Relaxed structures from a DFT study of As on S's site in free-standing monolayer 2H-WS2

They can include metastable forms and reference structures, such as a clean host or a free molecule. Learned potentials proposed many of the starting structures, and made any amorphous part.

A slab (AsS71W36, charge +2, net moment 1 μB), relaxed in r2SCAN+rVV10:
108
Lattice="19.0199 0 0 -9.5099 16.4717 0 0 0 19" pbc="T T F"
S 0.006 1.84 7.846
S 3.182 1.822 7.825
S 6.341 1.828 7.822
S 9.511 1.83 7.818
S 12.674 1.824 7.819
S 15.832 1.827 7.813
S -1.579 4.571 7.841
S 1.578 4.581 7.838
S 4.761 4.583 7.821
S 7.928 4.573 7.818
S 11.09 4.577 7.818
S 14.264 4.583 7.823
S -3.173 7.326 7.825
S 0.001 7.33 7.829
S 3.171 7.323 7.826
S 6.336 7.324 7.821
S 9.512 7.325 7.82
S 12.682 7.32 7.822
S -4.753 10.069 7.825
S -1.584 10.063 7.827
S 1.58 10.067 7.826
S 4.755 10.07 7.823
S 7.926 10.063 7.82
S 11.092 10.066 7.822
S -6.333 12.805 7.821
S -3.172 12.809 7.824
S 0.001 12.812 7.824
S 3.167 12.806 7.819
S 6.329 12.806 7.819
S 9.513 12.813 7.825
S -1.582 15.549 7.82
S 7.921 15.546 7.817
S -7.929 15.559 7.831
S -4.751 15.555 7.825
S 1.578 15.552 7.817
S 4.754 15.556 7.823
W 9.506 0.002 9.382
W 15.861 0.004 9.381
W 18.997 0.022 9.383
W 1.608 2.735 9.402
W 7.926 2.74 9.381
W 11.098 2.746 9.381
W 17.414 2.706 9.391
W 4.756 2.755 9.382
W 14.255 2.751 9.379
W -3.168 5.497 9.388
W -0.001 5.514 9.395
W 3.173 5.488 9.387
W 6.351 5.493 9.382
W 9.506 5.496 9.382
W 12.672 5.484 9.383
W -4.759 8.243 9.388
W -1.59 8.232 9.392
W 1.592 8.24 9.391
W 4.752 8.245 9.386
W 7.922 8.231 9.384
W 11.101 8.237 9.385
W -3.164 10.982 9.388
W -0.004 10.988 9.389
W 3.165 10.977 9.387
W 6.346 10.98 9.385
W 9.504 10.984 9.383
W 12.677 10.975 9.387
W -7.911 13.722 9.385
W -4.758 13.727 9.387
W -1.587 13.72 9.387
W 1.591 13.726 9.385
W 4.746 13.725 9.383
W 7.913 13.716 9.381
W -6.336 16.465 9.388
W -3.157 16.468 9.384
W 3.158 16.463 9.382
S 6.343 1.829 10.943
S 9.512 1.831 10.945
S 12.675 1.824 10.942
S -1.587 4.564 10.938
S 1.588 4.579 10.946
S 4.765 4.582 10.945
S 7.929 4.572 10.945
S 11.089 4.575 10.946
S 14.26 4.578 10.945
S 6.339 7.322 10.946
S 9.511 7.323 10.946
S 12.679 7.317 10.947
S 4.757 10.07 10.949
S 7.926 10.063 10.948
S 11.089 10.066 10.948
S 6.331 12.808 10.947
S 9.51 12.814 10.944
S 7.919 15.548 10.948
S -7.933 15.558 10.939
S -4.749 15.557 10.948
S -1.581 15.552 10.949
S 1.579 15.555 10.948
S 4.755 15.559 10.94
S 3.189 1.825 10.952
S 15.828 1.824 10.953
S -3.177 7.324 10.954
S 0.001 7.333 10.957
S 3.175 7.322 10.95
S -4.755 10.069 10.951
S -1.585 10.067 10.953
S 1.582 10.07 10.952
S -6.337 12.805 10.952
S -3.172 12.811 10.951
S 0.002 12.816 10.95
S 3.169 12.809 10.95
As 0.006 1.839 11.187

A slab (AsS71W36, charge +1), relaxed in r2SCAN+rVV10:
108
Lattice="19.0199 0 0 -9.5099 16.4717 0 0 0 19" pbc="T T F"
S 0.001 1.845 7.843
S 3.188 1.824 7.811
S 6.343 1.826 7.819
S 9.511 1.83 7.817
S 12.678 1.826 7.82
S 15.832 1.824 7.812
S -1.576 4.572 7.845
S 1.577 4.572 7.845
S 4.758 4.584 7.82
S 7.93 4.575 7.817
S 11.091 4.575 7.817
S 14.263 4.584 7.821
S -3.171 7.322 7.828
S 0 7.329 7.832
S 3.172 7.323 7.827
S 6.337 7.322 7.823
S 9.511 7.327 7.821
S 12.684 7.322 7.823
S -4.754 10.069 7.825
S -1.581 10.063 7.83
S 1.582 10.063 7.83
S 4.755 10.07 7.825
S 7.928 10.066 7.822
S 11.093 10.066 7.822
S -6.331 12.806 7.819
S -3.17 12.806 7.822
S 0.001 12.811 7.825
S 3.171 12.806 7.823
S 6.332 12.806 7.82
S 9.51 12.816 7.827
S -1.579 15.549 7.817
S 1.581 15.549 7.817
S -7.926 15.552 7.821
S -4.753 15.556 7.823
S 4.754 15.556 7.824
S 7.927 15.552 7.822
W 0 0.029 9.377
W 3.165 0.003 9.383
W 9.51 0.001 9.382
W 15.856 0.003 9.383
W 1.617 2.709 9.399
W 7.925 2.743 9.38
W 11.096 2.744 9.381
W 17.404 2.709 9.399
W 4.76 2.754 9.379
W 14.261 2.754 9.38
W -3.171 5.491 9.392
W 0 5.518 9.4
W 3.173 5.491 9.391
W 6.351 5.488 9.383
W 9.511 5.496 9.382
W 12.671 5.488 9.384
W -4.755 8.244 9.389
W -1.59 8.233 9.395
W 1.591 8.233 9.395
W 4.756 8.244 9.389
W 7.921 8.235 9.385
W 11.1 8.235 9.386
W -3.165 10.979 9.39
W 0 10.987 9.392
W 3.166 10.979 9.39
W 6.345 10.979 9.388
W 9.51 10.986 9.385
W 12.676 10.979 9.388
W -7.909 13.721 9.384
W -4.753 13.725 9.386
W -1.589 13.723 9.386
W 1.59 13.723 9.387
W 4.754 13.726 9.386
W 7.91 13.721 9.384
W -3.157 16.464 9.382
W 3.158 16.464 9.383
S 6.344 1.826 10.941
S 9.51 1.831 10.944
S 12.677 1.826 10.942
S -1.588 4.564 10.944
S 1.59 4.565 10.943
S 4.765 4.579 10.947
S 7.932 4.573 10.946
S 11.089 4.573 10.947
S 14.256 4.579 10.948
S 6.341 7.318 10.948
S 9.51 7.324 10.948
S 12.68 7.319 10.949
S 9.511 12.818 10.946
S -7.927 15.559 10.943
S -4.753 15.56 10.943
S -1.58 15.553 10.949
S 1.58 15.553 10.949
S 4.754 15.56 10.944
S 7.928 15.559 10.944
S 3.196 1.822 10.958
S 15.825 1.822 10.959
S -3.177 7.321 10.957
S 0 7.333 10.964
S 3.178 7.32 10.956
S -4.756 10.07 10.953
S -1.583 10.067 10.956
S 1.584 10.067 10.956
S 4.757 10.07 10.953
S 7.93 10.065 10.951
S 11.091 10.065 10.951
S -6.333 12.808 10.953
S -3.171 12.81 10.952
S 0 12.817 10.952
S 3.171 12.81 10.953
S 6.334 12.808 10.954
As 0.001 1.841 11.189

A slab (AsS71W36, charge +1, net moment 2 μB), relaxed in r2SCAN+rVV10:
108
Lattice="19.0199 0 0 -9.5099 16.4717 0 0 0 19" pbc="T T F"
S 0.004 1.833 7.831
S 3.174 1.825 7.817
S 6.343 1.827 7.814
S 9.511 1.828 7.815
S 12.676 1.826 7.814
S 15.844 1.828 7.814
S -1.584 4.574 7.825
S 1.582 4.582 7.817
S 4.759 4.577 7.812
S 7.927 4.574 7.812
S 11.095 4.575 7.813
S 14.266 4.577 7.818
S -3.17 7.325 7.817
S -0.001 7.323 7.821
S 3.169 7.325 7.815
S 6.34 7.322 7.812
S 9.512 7.321 7.813
S 12.681 7.321 7.815
S -4.753 10.066 7.818
S -1.585 10.065 7.818
S 1.583 10.068 7.817
S 4.754 10.067 7.815
S 7.925 10.065 7.813
S 11.096 10.066 7.815
S -6.335 12.808 7.816
S -3.17 12.81 7.818
S 0 12.811 7.819
S 3.168 12.81 7.814
S 6.334 12.809 7.814
S 9.512 12.811 7.817
S -7.926 15.558 7.824
S -4.753 15.554 7.82
S -1.584 15.553 7.816
S 1.583 15.554 7.815
S 4.755 15.556 7.818
S 7.92 15.552 7.814
W 6.346 -0.001 9.381
W 9.509 -0.002 9.379
W 15.854 0.001 9.381
W 19.002 0.014 9.384
W 1.591 2.749 9.385
W 4.757 2.748 9.376
W 7.927 2.742 9.377
W 11.096 2.746 9.378
W 14.258 2.744 9.378
W 17.437 2.723 9.384
W -3.169 5.497 9.381
W -0.003 5.496 9.384
W 3.174 5.49 9.376
W 6.346 5.493 9.375
W 9.509 5.491 9.376
W 12.678 5.488 9.378
W -4.756 8.237 9.382
W -1.587 8.235 9.383
W 1.588 8.241 9.381
W 4.753 8.238 9.377
W 7.925 8.234 9.376
W 11.098 8.237 9.378
W -6.339 10.978 9.381
W -3.167 10.982 9.382
W -0.002 10.982 9.382
W 3.168 10.98 9.379
W 6.341 10.981 9.378
W 9.507 10.98 9.377
W -7.918 13.723 9.38
W -4.755 13.724 9.383
W -1.585 13.723 9.382
W 1.587 13.727 9.381
W 4.75 13.724 9.379
W 7.92 13.719 9.377
W -6.336 16.465 9.383
W 3.165 16.468 9.379
S 3.175 1.832 10.94
S 6.342 1.83 10.941
S 9.511 1.83 10.942
S 12.676 1.827 10.943
S 15.841 1.828 10.946
S -1.587 4.57 10.941
S 1.589 4.578 10.941
S 4.761 4.578 10.938
S 7.926 4.575 10.94
S 11.093 4.576 10.942
S 14.263 4.575 10.941
S -3.172 7.323 10.948
S 0.001 7.323 10.946
S 3.172 7.322 10.942
S 6.341 7.321 10.94
S 9.51 7.321 10.94
S 12.679 7.319 10.943
S -4.755 10.066 10.945
S -1.584 10.066 10.947
S 1.585 10.068 10.946
S 4.756 10.066 10.942
S 7.925 10.064 10.941
S 11.093 10.065 10.942
S -6.338 12.808 10.947
S -3.169 12.81 10.947
S 0.001 12.811 10.945
S 3.169 12.81 10.945
S 6.336 12.809 10.942
S 9.509 12.809 10.94
S 7.921 15.549 10.945
S -7.93 15.557 10.939
S -4.752 15.555 10.946
S -1.583 15.554 10.945
S 1.583 15.555 10.945
S 4.755 15.556 10.942
As 0.001 1.83 11.188

A slab (AsS71W36, charge +1), relaxed in r2SCAN+rVV10:
108
Lattice="19.0199 0 0 -9.5099 16.4717 0 0 0 19" pbc="T T F"
S -0.012 1.822 7.843
S 3.172 1.833 7.824
S 6.349 1.825 7.821
S 9.507 1.828 7.826
S 12.678 1.83 7.827
S 15.859 1.824 7.845
S -1.589 4.594 7.811
S 1.591 4.577 7.821
S 4.751 4.572 7.828
S 7.924 4.578 7.823
S 11.096 4.572 7.823
S 14.257 4.573 7.821
S -3.167 7.326 7.819
S 0.001 7.322 7.824
S 3.171 7.331 7.82
S 6.342 7.318 7.822
S 9.505 7.317 7.821
S 12.678 7.325 7.817
S -4.755 10.066 7.817
S -1.581 10.074 7.817
S 1.591 10.068 7.822
S 4.752 10.064 7.825
S 7.923 10.068 7.823
S 11.098 10.062 7.817
S -6.335 12.811 7.82
S -3.161 12.811 7.817
S 0.001 12.811 7.825
S 3.171 12.816 7.829
S 6.34 12.809 7.827
S 9.504 12.804 7.821
S -7.91 15.544 7.814
S -4.754 15.556 7.824
S -1.581 15.56 7.823
S 1.59 15.555 7.83
S 4.749 15.552 7.831
S 7.924 15.566 7.846
W 3.165 0.001 9.385
W 6.341 -0.001 9.387
W 12.681 0.007 9.395
W 1.559 2.733 9.378
W 4.767 2.734 9.386
W 7.924 2.75 9.389
W 11.089 2.741 9.389
W 14.264 2.746 9.391
W -1.568 2.793 9.398
W 0.001 5.482 9.383
W 3.167 5.506 9.385
W 6.336 5.488 9.386
W 9.513 5.487 9.386
W 12.678 5.501 9.383
W 15.841 5.49 9.38
W -4.752 8.235 9.38
W 1.586 8.238 9.386
W 4.759 8.232 9.388
W 7.924 8.24 9.386
W 11.09 8.233 9.382
W -1.585 8.251 9.382
W -6.338 10.983 9.381
W -3.17 10.981 9.382
W 0.006 10.979 9.386
W 3.17 10.986 9.389
W 6.334 10.977 9.389
W 9.518 10.974 9.383
W -4.741 13.719 9.383
W -1.584 13.731 9.386
W 1.58 13.723 9.391
W 4.761 13.723 9.395
W 7.927 13.724 9.391
W 11.09 13.718 9.381
W -9.462 16.463 9.402
W 0.005 16.469 9.39
W 6.318 16.456 9.4
S 3.166 1.831 10.944
S 15.86 1.839 10.942
S 1.585 4.573 10.945
S 4.749 4.572 10.947
S 11.098 4.576 10.948
S 14.258 4.581 10.947
S -3.167 7.326 10.942
S -0.003 7.319 10.943
S 9.508 7.319 10.948
S 12.68 7.327 10.947
S -4.755 10.065 10.944
S -1.584 10.072 10.949
S 7.927 10.067 10.949
S 11.101 10.062 10.947
S -6.335 12.81 10.942
S -3.164 12.808 10.949
S 9.512 12.801 10.948
S -4.756 15.553 10.946
S 7.936 15.558 10.945
S 6.346 1.826 10.955
S 9.506 1.829 10.953
S 12.677 1.836 10.957
S -1.59 4.601 10.959
S 7.924 4.58 10.951
S 3.17 7.328 10.954
S 6.344 7.318 10.951
S 1.587 10.066 10.952
S 4.753 10.062 10.953
S -0.004 12.808 10.952
S 3.168 12.812 10.955
S 6.344 12.805 10.956
S -7.904 15.537 10.961
S 4.745 15.55 10.964
S -1.584 15.558 10.953
S 1.586 15.554 10.955
As -0.008 1.822 11.189

A slab (AsS71W36, net moment 1 μB), relaxed in r2SCAN+rVV10:
108
Lattice="19.0199 0 0 -9.5099 16.4717 0 0 0 19" pbc="T T F"
S 0 1.839 7.844
S 3.183 1.824 7.815
S 6.344 1.827 7.819
S 9.51 1.829 7.818
S 12.677 1.827 7.819
S 15.838 1.824 7.815
S -1.578 4.573 7.837
S 1.579 4.573 7.837
S 4.756 4.579 7.82
S 7.928 4.575 7.817
S 11.093 4.575 7.818
S 14.264 4.579 7.82
S -3.168 7.322 7.825
S 0.001 7.323 7.828
S 3.169 7.322 7.825
S 6.338 7.322 7.822
S 9.51 7.324 7.82
S 12.682 7.322 7.822
S -4.753 10.068 7.824
S -1.582 10.064 7.827
S 1.583 10.063 7.827
S 4.754 10.068 7.824
S 7.926 10.067 7.822
S 11.095 10.067 7.822
S -6.334 12.809 7.82
S -3.169 12.808 7.822
S 0.001 12.809 7.824
S 3.17 12.808 7.823
S 6.335 12.809 7.82
S 9.51 12.814 7.824
S -7.922 15.555 7.819
S -4.753 15.555 7.823
S -1.582 15.552 7.818
S 1.583 15.552 7.818
S 4.754 15.555 7.823
S 7.923 15.556 7.82
W 0.001 0.012 9.378
W 3.172 0.006 9.384
W 15.849 0.006 9.384
W 1.604 2.721 9.398
W 4.76 2.747 9.379
W 7.927 2.744 9.381
W 11.094 2.744 9.381
W 14.261 2.747 9.38
W 17.416 2.721 9.398
W 0.001 5.506 9.396
W 3.174 5.492 9.387
W 6.345 5.489 9.382
W 9.51 5.492 9.381
W 12.676 5.489 9.382
W 15.847 5.492 9.387
W -4.754 8.239 9.386
W -1.586 8.234 9.391
W 1.586 8.234 9.391
W 4.755 8.239 9.386
W 7.924 8.236 9.384
W 11.097 8.236 9.384
W -6.34 10.982 9.386
W -3.168 10.98 9.388
W 0.001 10.982 9.389
W 3.169 10.98 9.388
W 6.341 10.982 9.386
W 9.511 10.982 9.384
W -7.916 13.725 9.383
W -4.753 13.724 9.385
W -1.585 13.725 9.385
W 1.586 13.725 9.386
W 4.754 13.724 9.385
W 7.917 13.725 9.383
W -3.162 16.467 9.382
W 0.001 16.47 9.382
W 3.163 16.467 9.382
S 6.344 1.828 10.943
S 9.51 1.83 10.944
S 12.677 1.828 10.943
S -1.59 4.568 10.946
S 1.591 4.568 10.947
S 4.761 4.576 10.945
S 7.928 4.574 10.945
S 11.092 4.574 10.945
S 14.26 4.576 10.946
S 6.341 7.319 10.946
S 9.51 7.322 10.945
S 12.68 7.319 10.946
S -4.755 10.068 10.95
S 7.927 10.066 10.948
S 11.094 10.066 10.948
S -3.169 12.811 10.95
S 3.17 12.811 10.95
S 9.51 12.816 10.944
S -7.926 15.562 10.943
S -4.753 15.558 10.945
S -1.582 15.555 10.948
S 1.583 15.555 10.948
S 4.754 15.558 10.945
S 7.928 15.562 10.942
S 3.188 1.825 10.957
S 15.833 1.826 10.957
S -3.173 7.32 10.952
S 0 7.327 10.959
S 3.174 7.32 10.952
S -1.584 10.067 10.952
S 1.585 10.067 10.952
S 4.756 10.067 10.95
S -6.336 12.811 10.95
S 0 12.813 10.95
S 6.338 12.811 10.95
As 0.001 1.843 11.185

A slab (AsS71W36, charge +1), relaxed in HSE06:
108
Lattice="18.9535 0 0 -9.4768 16.4142 0 0 0 19" pbc="T T F"
S 0.001 1.842 7.84
S 3.181 1.821 7.809
S 6.323 1.821 7.822
S 9.477 1.824 7.82
S 12.63 1.821 7.821
S 15.773 1.822 7.807
S 4.743 4.569 7.824
S 7.902 4.561 7.819
S 11.051 4.561 7.819
S 14.211 4.569 7.823
S -3.16 7.296 7.83
S 0 7.301 7.833
S 3.16 7.296 7.83
S 6.316 7.297 7.826
S 9.477 7.301 7.824
S 12.638 7.297 7.826
S -4.739 10.034 7.829
S -1.577 10.026 7.832
S 1.576 10.026 7.832
S 4.739 10.034 7.828
S 7.9 10.032 7.826
S 11.054 10.032 7.826
S -6.311 12.762 7.823
S -3.16 12.762 7.825
S 0 12.765 7.827
S 3.16 12.761 7.824
S 6.311 12.762 7.822
S 9.477 12.771 7.834
S -7.899 15.498 7.823
S -4.737 15.501 7.827
S -1.575 15.496 7.819
S 1.574 15.496 7.818
S 4.738 15.501 7.826
S 7.9 15.495 7.82
S -1.571 4.553 7.85
S 1.572 4.553 7.851
W -0.002 0.031 9.364
W 3.156 0.014 9.38
W 15.801 0.013 9.377
W 1.615 2.69 9.398
W 4.744 2.743 9.379
W 7.899 2.736 9.379
W 11.055 2.737 9.378
W 14.21 2.743 9.377
W 17.338 2.688 9.396
W 0.001 5.497 9.399
W 3.167 5.473 9.391
W 6.328 5.47 9.382
W 9.477 5.476 9.381
W 12.626 5.47 9.382
W 15.788 5.473 9.391
W -4.738 8.212 9.387
W -1.583 8.203 9.393
W 1.583 8.203 9.393
W 4.739 8.213 9.387
W 7.895 8.208 9.385
W 11.059 8.208 9.385
W -3.156 10.941 9.388
W 0 10.946 9.389
W 3.156 10.941 9.387
W 6.322 10.943 9.387
W 9.477 10.945 9.386
W 12.632 10.943 9.388
W -7.882 13.676 9.386
W -4.737 13.675 9.385
W -1.582 13.677 9.384
W 1.582 13.677 9.383
W 4.737 13.674 9.384
W 7.882 13.676 9.385
W -3.147 16.408 9.38
W 0 16.413 9.379
W 3.146 16.408 9.378
S 6.323 1.82 10.936
S 9.477 1.824 10.938
S 12.631 1.82 10.934
S -1.586 4.545 10.935
S 1.587 4.547 10.937
S 4.75 4.564 10.943
S 7.904 4.558 10.942
S 11.05 4.558 10.941
S 14.204 4.563 10.942
S 6.319 7.294 10.943
S 9.477 7.298 10.942
S 12.635 7.294 10.943
S -4.74 10.034 10.947
S -1.578 10.031 10.949
S 1.578 10.032 10.949
S 4.74 10.034 10.947
S 7.901 10.03 10.946
S 11.053 10.031 10.946
S -3.159 12.766 10.946
S 0.001 12.771 10.944
S 3.159 12.766 10.945
S 6.311 12.765 10.949
S 9.477 12.774 10.942
S -7.901 15.513 10.932
S -4.738 15.507 10.936
S -1.575 15.499 10.943
S 1.575 15.499 10.942
S 4.739 15.507 10.933
S 7.899 15.512 10.933
S 3.189 1.817 10.958
S 15.765 1.816 10.956
S -3.166 7.295 10.951
S 0 7.306 10.96
S 3.166 7.295 10.951
S -6.311 12.765 10.95
As 0.001 1.843 11.193

A slab (AsS71W36, charge +1, net moment 2 μB), relaxed in HSE06:
108
Lattice="18.9535 0 0 -9.4768 16.4142 0 0 0 19" pbc="T T F"
S 0.002 1.824 7.801
S 3.163 1.826 7.809
S 6.323 1.821 7.81
S 9.476 1.823 7.812
S 12.63 1.821 7.807
S 15.79 1.826 7.805
S -1.583 4.56 7.807
S 1.584 4.561 7.808
S 4.742 4.561 7.812
S 7.899 4.56 7.81
S 11.055 4.559 7.809
S 14.212 4.561 7.81
S -3.159 7.3 7.807
S 0 7.295 7.812
S 3.16 7.301 7.808
S 6.319 7.296 7.809
S 9.477 7.295 7.811
S 12.635 7.296 7.809
S -4.739 10.031 7.812
S -1.579 10.032 7.809
S 1.579 10.032 7.809
S 4.738 10.031 7.811
S 7.897 10.03 7.809
S 11.057 10.03 7.81
S -6.313 12.764 7.81
S -3.158 12.767 7.81
S -0.001 12.767 7.813
S 3.157 12.766 7.809
S 6.313 12.763 7.808
S 9.477 12.763 7.812
S -7.898 15.499 7.81
S -4.739 15.502 7.814
S -1.58 15.502 7.811
S 1.578 15.501 7.809
S 4.737 15.502 7.811
S 7.897 15.496 7.806
W -0.004 0.021 9.363
W 3.156 0.003 9.369
W 6.321 0 9.372
W 12.631 0 9.369
W 15.798 0.001 9.365
W -1.563 2.722 9.361
W 1.563 2.727 9.366
W 4.746 2.735 9.369
W 7.897 2.737 9.371
W 11.056 2.736 9.37
W 14.209 2.734 9.366
W -3.161 5.477 9.367
W 0.002 5.467 9.366
W 3.162 5.478 9.368
W 6.321 5.473 9.369
W 9.477 5.47 9.37
W 12.633 5.473 9.368
W -4.738 8.206 9.369
W -1.582 8.21 9.369
W 1.581 8.21 9.369
W 4.739 8.206 9.37
W 7.897 8.208 9.37
W 11.057 8.207 9.37
W -6.319 10.943 9.37
W -3.157 10.943 9.37
W 0 10.941 9.37
W 3.157 10.944 9.369
W 6.319 10.942 9.37
W 9.477 10.939 9.369
W -7.894 13.673 9.369
W -4.737 13.675 9.371
W -1.581 13.679 9.371
W 1.58 13.679 9.37
W 4.736 13.675 9.369
W 7.893 13.673 9.367
W 0 16.412 9.37
S 3.158 1.828 10.925
S 6.321 1.822 10.932
S 9.477 1.824 10.929
S 12.633 1.822 10.93
S 15.795 1.825 10.921
S -1.58 4.555 10.92
S 1.582 4.558 10.923
S 4.741 4.562 10.927
S 7.898 4.561 10.93
S 11.057 4.56 10.929
S 14.214 4.56 10.925
S -3.159 7.297 10.93
S 0 7.291 10.925
S 3.159 7.299 10.93
S 6.319 7.295 10.929
S 9.477 7.295 10.928
S 12.635 7.295 10.929
S -4.739 10.03 10.928
S -1.579 10.031 10.93
S 1.579 10.031 10.93
S 4.738 10.031 10.928
S 7.898 10.03 10.929
S 11.056 10.03 10.93
S -6.316 12.765 10.932
S -3.158 12.766 10.932
S 0 12.766 10.928
S 3.158 12.767 10.93
S 6.315 12.765 10.93
S 9.476 12.764 10.927
S -7.903 15.503 10.922
S -4.742 15.504 10.928
S -1.579 15.501 10.932
S 1.579 15.501 10.931
S 4.742 15.504 10.925
S 7.898 15.502 10.923
As 0.001 1.824 11.199

A slab (AsS71W36, net moment 1 μB), relaxed in HSE06:
108
Lattice="18.9535 0 0 -9.4768 16.4142 0 0 0 19" pbc="T T F"
S 0.001 1.834 7.839
S 3.173 1.82 7.813
S 6.323 1.822 7.819
S 9.477 1.822 7.819
S 12.63 1.822 7.818
S 15.78 1.821 7.81
S -1.574 4.554 7.839
S 1.575 4.557 7.839
S 4.741 4.564 7.821
S 7.9 4.561 7.819
S 11.055 4.561 7.819
S 14.214 4.565 7.822
S -3.157 7.296 7.828
S 0 7.294 7.832
S 3.157 7.296 7.827
S 6.317 7.298 7.823
S 9.477 7.299 7.822
S 12.637 7.298 7.824
S -4.738 10.032 7.827
S -1.578 10.027 7.83
S 1.578 10.027 7.829
S 4.738 10.032 7.826
S 7.898 10.033 7.824
S 11.056 10.033 7.825
S -6.314 12.765 7.822
S -3.159 12.763 7.825
S 0 12.763 7.825
S 3.158 12.763 7.824
S 6.314 12.765 7.821
S 9.477 12.769 7.827
S -7.896 15.503 7.819
S -4.737 15.5 7.824
S -1.577 15.498 7.819
S 1.577 15.498 7.819
S 4.737 15.5 7.823
S 7.895 15.499 7.815
W -0.005 0.011 9.364
W 3.164 0.013 9.378
W 15.793 0.013 9.376
W 1.599 2.709 9.395
W 4.744 2.738 9.376
W 7.9 2.736 9.377
W 11.054 2.736 9.377
W 14.21 2.737 9.375
W 17.353 2.704 9.39
W 0.002 5.48 9.394
W 3.166 5.473 9.385
W 6.322 5.472 9.379
W 9.477 5.473 9.378
W 12.632 5.471 9.379
W 15.789 5.473 9.385
W -4.738 8.209 9.385
W -1.58 8.204 9.39
W 1.58 8.205 9.389
W 4.738 8.209 9.384
W 7.897 8.209 9.381
W 11.057 8.209 9.382
W -6.318 10.945 9.384
W -3.158 10.942 9.386
W 0 10.942 9.387
W 3.158 10.942 9.385
W 6.319 10.945 9.383
W 9.477 10.944 9.382
W -7.89 13.68 9.381
W -4.738 13.676 9.382
W -1.579 13.677 9.382
W 1.58 13.678 9.382
W 4.737 13.675 9.381
W 7.89 13.68 9.38
W -3.153 16.411 9.378
W 0 16.412 9.378
W 3.152 16.411 9.377
S 6.323 1.823 10.934
S 9.477 1.823 10.935
S 12.631 1.822 10.934
S 15.775 1.818 10.949
S -1.586 4.547 10.938
S 1.589 4.551 10.941
S 4.746 4.56 10.938
S 7.901 4.559 10.937
S 11.053 4.559 10.937
S 14.209 4.559 10.938
S -3.162 7.294 10.946
S 3.163 7.294 10.945
S 6.32 7.295 10.939
S 9.477 7.296 10.938
S 12.634 7.294 10.94
S -4.739 10.032 10.943
S -1.579 10.031 10.946
S 1.58 10.031 10.945
S 4.739 10.032 10.942
S 7.898 10.032 10.941
S 11.055 10.032 10.941
S -6.316 12.769 10.944
S -3.158 12.767 10.942
S 0 12.768 10.942
S 3.158 12.767 10.941
S 6.315 12.768 10.942
S 9.477 12.772 10.937
S -7.902 15.516 10.929
S -4.737 15.505 10.936
S -1.577 15.501 10.939
S 1.578 15.501 10.939
S 4.738 15.505 10.933
S 7.898 15.514 10.931
S 3.18 1.82 10.95
S 0 7.298 10.952
As 0.004 1.847 11.19

A slab (AsS71W36, charge +2, net moment 1 μB), relaxed in HSE06:
108
Lattice="18.9535 0 0 -9.4768 16.4142 0 0 0 19" pbc="T T F"
S -0.012 1.815 7.814
S 3.161 1.831 7.815
S 6.325 1.821 7.815
S 9.477 1.823 7.822
S 12.633 1.82 7.821
S 15.801 1.824 7.836
S -1.589 4.573 7.797
S 1.588 4.559 7.813
S 4.739 4.559 7.824
S 7.896 4.559 7.818
S 11.053 4.558 7.817
S 14.207 4.558 7.814
S -3.16 7.303 7.809
S 0.004 7.297 7.816
S 3.161 7.303 7.815
S 6.318 7.294 7.819
S 9.474 7.293 7.817
S 12.632 7.295 7.809
S -4.736 10.031 7.81
S -1.576 10.036 7.808
S 1.584 10.034 7.816
S 4.739 10.03 7.823
S 7.894 10.029 7.818
S 11.055 10.027 7.81
S -6.312 12.761 7.81
S -3.153 12.767 7.809
S 0.004 12.768 7.82
S 3.161 12.769 7.824
S 6.314 12.765 7.822
S 9.473 12.759 7.815
S -7.889 15.487 7.798
S -4.735 15.503 7.816
S -1.575 15.503 7.816
S 1.583 15.503 7.824
S 4.737 15.5 7.826
S 7.9 15.505 7.836
W 0.049 0.004 9.381
W 6.323 0.001 9.377
W 12.638 0.002 9.387
W 1.539 2.716 9.357
W 4.748 2.727 9.378
W 7.895 2.737 9.381
W 11.055 2.735 9.381
W 14.207 2.74 9.381
W -1.549 2.776 9.38
W -0.007 5.458 9.367
W 3.157 5.484 9.378
W 6.319 5.472 9.379
W 9.476 5.468 9.378
W 12.633 5.477 9.373
W 15.79 5.474 9.368
W -1.58 8.218 9.37
W 1.584 8.212 9.377
W 4.739 8.204 9.382
W 7.896 8.207 9.379
W 11.056 8.207 9.373
W 14.212 8.207 9.369
W -3.155 10.945 9.37
W 0.001 10.94 9.376
W 3.159 10.944 9.382
W 6.317 10.942 9.382
W 9.48 10.936 9.374
W 12.636 10.939 9.37
W -4.73 13.671 9.371
W -1.58 13.68 9.376
W 1.58 13.679 9.384
W 4.741 13.678 9.387
W 7.899 13.669 9.382
W 11.056 13.672 9.369
W -6.331 16.411 9.368
W 0.001 16.412 9.382
W 6.304 16.406 9.388
S 3.148 1.82 10.923
S 6.321 1.819 10.944
S 9.476 1.824 10.941
S 12.633 1.827 10.946
S 15.804 1.838 10.926
S -1.586 4.582 10.942
S 1.572 4.554 10.925
S 4.736 4.557 10.937
S 7.897 4.56 10.941
S 11.057 4.563 10.938
S 14.211 4.567 10.934
S -3.159 7.303 10.927
S -0.002 7.29 10.926
S 3.157 7.3 10.943
S 6.319 7.294 10.942
S 9.478 7.295 10.936
S 12.636 7.298 10.934
S -4.737 10.031 10.929
S -1.58 10.032 10.935
S 1.578 10.032 10.941
S 4.739 10.029 10.942
S 7.9 10.029 10.939
S 11.06 10.028 10.935
S -6.312 12.761 10.928
S -3.157 12.765 10.936
S -0.002 12.764 10.938
S 3.158 12.765 10.945
S 6.32 12.763 10.946
S 9.482 12.757 10.935
S -7.881 15.484 10.943
S -4.743 15.502 10.928
S -1.58 15.5 10.941
S 1.578 15.502 10.945
S 7.914 15.502 10.928
S 4.736 15.501 10.952
As -0.012 1.815 11.203
